Relaxed point defects in NbTeKO6 (Ima2)

Each is one defect in a periodic cell, named by the atoms that it adds and removes. Nearby atoms may have rearranged, and its site needn't be the most stable one. Unless it was free, the lattice is the bulk crystal's, which may come from another functional.

One O vacancy (K8Nb8O47Te8), relaxed in HSE06:
71
Lattice="7.1917 0 -7.4388 14.3835 0 0 -7.1917 -10.1445 0" pbc="T T T"
Nb 5.479 -7.593 -7.389
Nb 12.568 -7.465 -7.387
Nb 8.934 -2.588 -7.289
Nb 16.161 -2.629 -7.325
O 6.797 -8.861 -7.083
O 13.909 -8.884 -7.062
O 3.951 -8.841 -7.092
O 11.136 -8.808 -7.022
O 7.56 -1.204 -6.964
O 10.339 -1.187 -7.026
O 14.72 -1.205 -6.983
O 17.505 -1.145 -7.034
O 5.141 -6.764 -5.821
Te 3.527 -10.064 -5.684
Te 10.735 -10.07 -5.671
O 1.732 -9.332 -5.72
O 8.927 -9.346 -5.662
O 12.653 -6.839 -5.701
O 5.333 -0.67 -5.683
O 12.529 -0.631 -5.699
Te -0.07 -10.065 -5.626
Te 7.16 -10.127 -5.623
O 8.97 -3.194 -5.599
O 16.152 -3.144 -5.602
K 8.931 -6.325 -5.155
K 5.302 -3.794 -5.117
K 1.672 -6.508 -5.012
K 12.454 -3.729 -5.017
O 3.892 -8.779 -4.358
O 6.698 -8.749 -4.43
O -0.478 -8.79 -4.301
O 11.128 -8.801 -4.327
O 10.331 -1.15 -4.301
O 7.55 -1.146 -4.266
O 17.525 -1.15 -4.293
O 14.71 -1.147 -4.209
Nb 5.297 -7.596 -3.67
Nb 12.445 -7.505 -3.711
O 11.214 -6.079 -3.67
Nb 16.172 -2.362 -3.591
Nb 8.949 -2.349 -3.571
O 6.636 -6.181 -3.426
O 14.836 -3.786 -3.356
O -0.417 -6.287 -3.278
O 3.893 -6.246 -3.306
O 7.504 -3.691 -3.306
O 3.182 -3.724 -3.249
O 10.301 -3.712 -3.168
O 8.879 -5.767 -2.07
O 12.624 -4.148 -2.105
O 5.329 -8.246 -2.003
Te -0.049 -4.967 -1.972
Te 7.147 -5.012 -1.995
O -2.197 -7.869 -1.889
O 1.732 -5.728 -1.906
Te 10.798 -5.058 -1.925
Te 3.536 -5.012 -1.906
O 5.342 -4.302 -1.947
O 1.753 -1.76 -1.892
O 8.923 -1.721 -1.882
K 8.918 -9.068 -1.465
K 1.998 -9.037 -1.538
K 5.374 -1.614 -1.285
K 12.557 -1.466 -1.286
O 6.721 -6.294 -0.674
O 3.933 -6.29 -0.588
O -0.584 -6.163 -0.592
O 7.554 -3.784 -0.597
O 0.375 -3.749 -0.584
O 3.177 -3.756 -0.544
O 10.397 -3.71 -0.497
